Relaxed structures: LiBSTe

One point defect at a time was put into LiBSTe: Li vacancy; B-on-Li antisite; B vacancy. The perfect cell has 32 atoms. Its lattice was held, and the atoms relaxed.

LiBSTe (Pmm2), relaxed in PBEsol (GPAW):
{"group": "Pmm2", "cell": {"a": 3.118, "b": 4.112, "c": 5.828}, "sites": [["B", "1d", 0.5, 0.5, 0.8731], ["Li", "1a", 0, 0, 0.2782], ["S", "1b", 0, 0.5, 0.0684], ["Te", "1c", 0.5, 0, 0.673]]}

LiBSTe (Pmm2), relaxed in PBE (CP2K):
{"group": "Pmm2", "cell": {"a": 3.164, "b": 4.181, "c": 5.848}, "sites": [["B", "1d", 0.5, 0.5, 0.8738], ["Li", "1a", 0, 0, 0.2771], ["S", "1b", 0, 0.5, 0.0709], ["Te", "1c", 0.5, 0, 0.6709]]}

A neutral Li vacancy in LiBSTe (Pmm2), 32-atom cell, relaxed in PBEsol (GPAW):
{"group": "Fmm2", "cell": {"a": 12.472, "b": 16.447, "c": 11.656}, "sites": [["B", "16e", 0.1238, 0.1249, 0.0591], ["B", "16e", 0.1242, 0.1198, 0.5636], ["Li", "4a", 0, 0, 0.8591], ["Li", "8b", 0.25, 0.25, 0.3612], ["Li", "8c", 0, 0.2418, 0.3642], ["Li", "8d", 0.2207, 0, 0.3651], ["S", "8c", 0, 0.1159, 0.4675], ["S", "8c", 0, 0.1278, 0.9602], ["S", "16e", 0.2491, 0.1244, 0.4655], ["Te", "8d", 0.1148, 0, 0.1612], ["Te", "8d", 0.1347, 0, 0.6723], ["Te", "16e", 0.1245, 0.2492, 0.6629]]}

A neutral Li vacancy in LiBSTe (Pmm2), 32-atom cell, relaxed in PBE (CP2K):
{"group": "Fmm2", "cell": {"a": 12.656, "b": 16.722, "c": 11.696}, "sites": [["B", "16e", 0.1239, 0.1204, 0.5631], ["B", "16e", 0.124, 0.1243, 0.0589], ["Li", "4a", 0, 0, 0.8573], ["Li", "8b", 0.25, 0.25, 0.362], ["Li", "8c", 0, 0.2426, 0.3655], ["Li", "8d", 0.2235, 0, 0.3654], ["S", "8c", 0, 0.1172, 0.4666], ["S", "8c", 0, 0.127, 0.9595], ["S", "16e", 0.249, 0.1245, 0.4643], ["Te", "8d", 0.1153, 0, 0.1626], ["Te", "8d", 0.1345, 0, 0.672], ["Te", "16e", 0.1246, 0.2498, 0.6644]]}

A neutral B-on-Li antisite in LiBSTe (Pmm2), 32-atom cell, relaxed in PBEsol (GPAW):
{"group": "Fmm2", "cell": {"a": 12.472, "b": 16.447, "c": 11.656}, "sites": [["B", "4a", 0, 0, 0.4104], ["B", "16e", 0.1237, 0.126, 0.0491], ["B", "16e", 0.1293, 0.1164, 0.5709], ["Li", "4a", 0, 0, 0.8647], ["Li", "8b", 0.25, 0.25, 0.3596], ["Li", "8c", 0, 0.2285, 0.3598], ["Li", "8d", 0.1904, 0, 0.3657], ["S", "8c", 0, 0.0997, 0.479], ["S", "8c", 0, 0.1341, 0.9501], ["S", "16e", 0.2457, 0.123, 0.4623], ["Te", "8d", 0.1123, 0, 0.148], ["Te", "8d", 0.1409, 0, 0.683], ["Te", "16e", 0.125, 0.2488, 0.6586]]}

A neutral B-on-Li antisite in LiBSTe (Pmm2), 32-atom cell, relaxed in PBE (CP2K):
{"group": "Fmm2", "cell": {"a": 12.656, "b": 16.722, "c": 11.696}, "sites": [["B", "4a", 0, 0, 0.4112], ["B", "16e", 0.1237, 0.1253, 0.0487], ["B", "16e", 0.1294, 0.116, 0.5706], ["Li", "4a", 0, 0, 0.8617], ["Li", "8b", 0.25, 0.25, 0.3604], ["Li", "8c", 0, 0.2295, 0.3592], ["Li", "8d", 0.1884, 0, 0.3681], ["S", "8c", 0, 0.0992, 0.4778], ["S", "8c", 0, 0.1331, 0.949], ["S", "16e", 0.2459, 0.123, 0.4614], ["Te", "8d", 0.1122, 0, 0.149], ["Te", "8d", 0.142, 0, 0.6841], ["Te", "16e", 0.1249, 0.2494, 0.6596]]}

A neutral B vacancy in LiBSTe (Pmm2), 32-atom cell, relaxed in PBEsol (GPAW):
{"group": "Fmm2", "cell": {"a": 12.472, "b": 16.447, "c": 11.656}, "sites": [["B", "4a", 0, 0, 0.8219], ["B", "8b", 0.25, 0.25, 0.3139], ["B", "8c", 0, 0.2433, 0.8146], ["B", "8d", 0.2478, 0, 0.299], ["Li", "16e", 0.122, 0.1213, 0.6096], ["Li", "16e", 0.1307, 0.1274, 0.1165], ["S", "8d", 0.1184, 0, 0.7225], ["S", "8d", 0.1385, 0, 0.1971], ["S", "16e", 0.1249, 0.2443, 0.717], ["Te", "8c", 0, 0.1232, 0.9263], ["Te", "8c", 0, 0.1325, 0.4082], ["Te", "16e", 0.2419, 0.1267, 0.4148]]}

A neutral B vacancy in LiBSTe (Pmm2), 32-atom cell, relaxed in PBE (CP2K):
{"group": "Fmm2", "cell": {"a": 12.656, "b": 16.722, "c": 11.696}, "sites": [["B", "4a", 0, 0, 0.8195], ["B", "8b", 0.25, 0.25, 0.3146], ["B", "8c", 0, 0.243, 0.8153], ["B", "8d", 0.2488, 0, 0.2965], ["Li", "16e", 0.1213, 0.1227, 0.6106], ["Li", "16e", 0.1315, 0.1268, 0.1163], ["S", "8d", 0.118, 0, 0.7199], ["S", "8d", 0.1404, 0, 0.1949], ["S", "16e", 0.1249, 0.2447, 0.7169], ["Te", "8c", 0, 0.1226, 0.9278], ["Te", "8c", 0, 0.1332, 0.4098], ["Te", "16e", 0.2412, 0.1269, 0.4161]]}
